Relaxed crystal structures

V3Fe3Si2 (R32), relaxed in r2SCAN:
{"group": "R32", "cell": {"a": 6.427, "c": 7.965}, "sites": [["V", "9d", 0.756, 0, 0], ["Fe", "9e", 0.2527, 0, 0.5], ["Si", "6c", 0, 0, 0.2567]]}

Nb3Fe3Si2 (R-3m), relaxed in r2SCAN:
{"group": "R-3m", "cell": {"a": 9.799, "c": 11.911}, "sites": [["Nb", "3a", 0, 0, 0], ["Nb", "6c", 0, 0, 0.3828], ["Nb", "18h", 0.8276, 0.1724, 0.0413], ["Fe", "9e", 0.5, 0, 0], ["Fe", "18h", 0.0843, 0.9157, 0.1688], ["Si", "18g", 0.2573, 0, 0.5]]}

Nb4Fe5Si3 (R-3m), relaxed in r2SCAN:
{"group": "R-3m", "cell": {"a": 9.723, "c": 11.755}, "sites": [["Fe", "3a", 0, 0, 0], ["Nb", "6c", 0, 0, 0.3812], ["Nb", "18h", 0.8316, 0.1684, 0.0413], ["Fe", "9e", 0.5, 0, 0], ["Fe", "18h", 0.0831, 0.9169, 0.1656], ["Si", "18g", 0.2573, 0, 0.5]]}

Nb3Fe3Al2 (R-3m), relaxed in r2SCAN:
{"group": "R-3m", "cell": {"a": 9.97, "c": 12.256}, "sites": [["Nb", "3a", 0, 0, 0], ["Nb", "6c", 0, 0, 0.3747], ["Nb", "18h", 0.8301, 0.1699, 0.0418], ["Fe", "9e", 0.5, 0, 0], ["Fe", "18h", 0.0814, 0.9186, 0.1718], ["Al", "18g", 0.2562, 0, 0.5]]}

Nb4Fe5Al3 (R-3m), relaxed in r2SCAN:
{"group": "R-3m", "cell": {"a": 9.899, "c": 12.095}, "sites": [["Fe", "3a", 0, 0, 0], ["Nb", "6c", 0, 0, 0.3722], ["Nb", "18h", 0.8336, 0.1664, 0.041], ["Fe", "9e", 0.5, 0, 0], ["Fe", "18h", 0.0802, 0.9198, 0.1661], ["Al", "18g", 0.2563, 0, 0.5]]}

Nb2Fe3Al3 (R-3m), relaxed in r2SCAN:
{"group": "R-3m", "cell": {"a": 9.887, "c": 12.194}, "sites": [["Al", "3a", 0, 0, 0], ["Al", "6c", 0, 0, 0.3563], ["Nb", "18h", 0.8325, 0.1675, 0.04], ["Fe", "9e", 0.5, 0, 0], ["Fe", "18h", 0.0808, 0.9192, 0.1699], ["Al", "18g", 0.2625, 0, 0.5]]}

Nb8Fe9Al7 (R-3m), relaxed in r2SCAN:
{"group": "R-3m", "cell": {"a": 9.901, "c": 12.264}, "sites": [["Al", "3a", 0, 0, 0], ["Nb", "6c", 0, 0, 0.3713], ["Nb", "18h", 0.8329, 0.1671, 0.0414], ["Fe", "9e", 0.5, 0, 0], ["Fe", "18h", 0.0803, 0.9197, 0.1706], ["Al", "18g", 0.2576, 0, 0.5]]}

V3Fe3Si2 (R-3m), relaxed in r2SCAN:
{"group": "R-3m", "cell": {"a": 9.401, "c": 11.349}, "sites": [["V", "3a", 0, 0, 0], ["V", "6c", 0, 0, 0.3822], ["V", "18h", 0.8274, 0.1726, 0.0419], ["Fe", "9e", 0.5, 0, 0], ["Fe", "18h", 0.0833, 0.9167, 0.1646], ["Si", "18g", 0.258, 0, 0.5]]}

Ti3Fe3Al2 (R-3m), relaxed in r2SCAN:
{"group": "R-3m", "cell": {"a": 9.892, "c": 12.246}, "sites": [["Ti", "3a", 0, 0, 0], ["Ti", "6c", 0, 0, 0.3696], ["Ti", "18h", 0.83, 0.17, 0.0428], ["Fe", "9e", 0.5, 0, 0], ["Fe", "18h", 0.0793, 0.9207, 0.1694], ["Al", "18g", 0.259, 0, 0.5]]}

Nb3Fe3Al2 (P63/mmc), relaxed in r2SCAN:
{"group": "P6_3/mmc", "cell": {"a": 9.994, "c": 8.132}, "sites": [["Nb", "2a", 0, 0, 0], ["Nb", "4f", "1/3", "2/3", 0.5525], ["Nb", "12k", 0.17, 0.34, 0.0628], ["Fe", "6g", 0.5, 0, 0], ["Fe", "6h", 0.9165, 0.833, 0.25], ["Fe", "6h", 0.414, 0.828, 0.25], ["Al", "12j", 0.9218, 0.3312, 0.25]]}

Nb3Fe3Al2 (R-3m), relaxed in r2SCAN:
{"group": "R-3m", "cell": {"a": 4.923, "c": 66.917}, "sites": [["Nb", "6c", 0, 0, 0.0202], ["Nb", "6c", 0, 0, 0.2936], ["Nb", "6c", 0, 0, 0.3719], ["Nb", "6c", 0, 0, 0.0993], ["Nb", "6c", 0, 0, 0.2197], ["Nb", "6c", 0, 0, 0.1743], ["Fe", "18h", 0.5028, 0.4972, 0.0756], ["Fe", "18h", 0.1619, 0.8381, 0.1365], ["Al", "9e", 0.5, 0, 0], ["Al", "6c", 0, 0, 0.0589], ["Al", "6c", 0, 0, 0.4395], ["Al", "3b", 0, 0, 0.5]]}

Nb3Fe3Al2 (C2/c), relaxed in r2SCAN:
{"group": "C2/c", "cell": {"a": 9.915, "b": 17.277, "c": 8.19, "beta": 89.82}, "sites": [["Nb", "4d", 0.25, 0.25, 0.5], ["Nb", "8f", 0.2526, 0.0833, 0.0621], ["Nb", "8f", 0.7486, 0.0813, 0.0597], ["Nb", "8f", 0.0023, 0.3334, 0.0611], ["Nb", "8f", -0.0016, 0.8337, 0.0638], ["Fe", "4b", 0, 0.5, 0], ["Fe", "8f", 0.1242, 0.9536, 0.2472], ["Fe", "8f", 0.2539, 0.3344, 0.2449], ["Fe", "8f", 0.1218, 0.2098, 0.2448], ["Fe", "8f", 0.3786, 0.2101, 0.2441], ["Al", "4a", 0, 0, 0], ["Al", "4c", 0.25, 0.25, 0], ["Al", "4e", 0, 0.0872, 0.25], ["Al", "4e", 0, 0.5879, 0.25], ["Al", "8f", 0.1321, 0.4563, 0.2505]]}
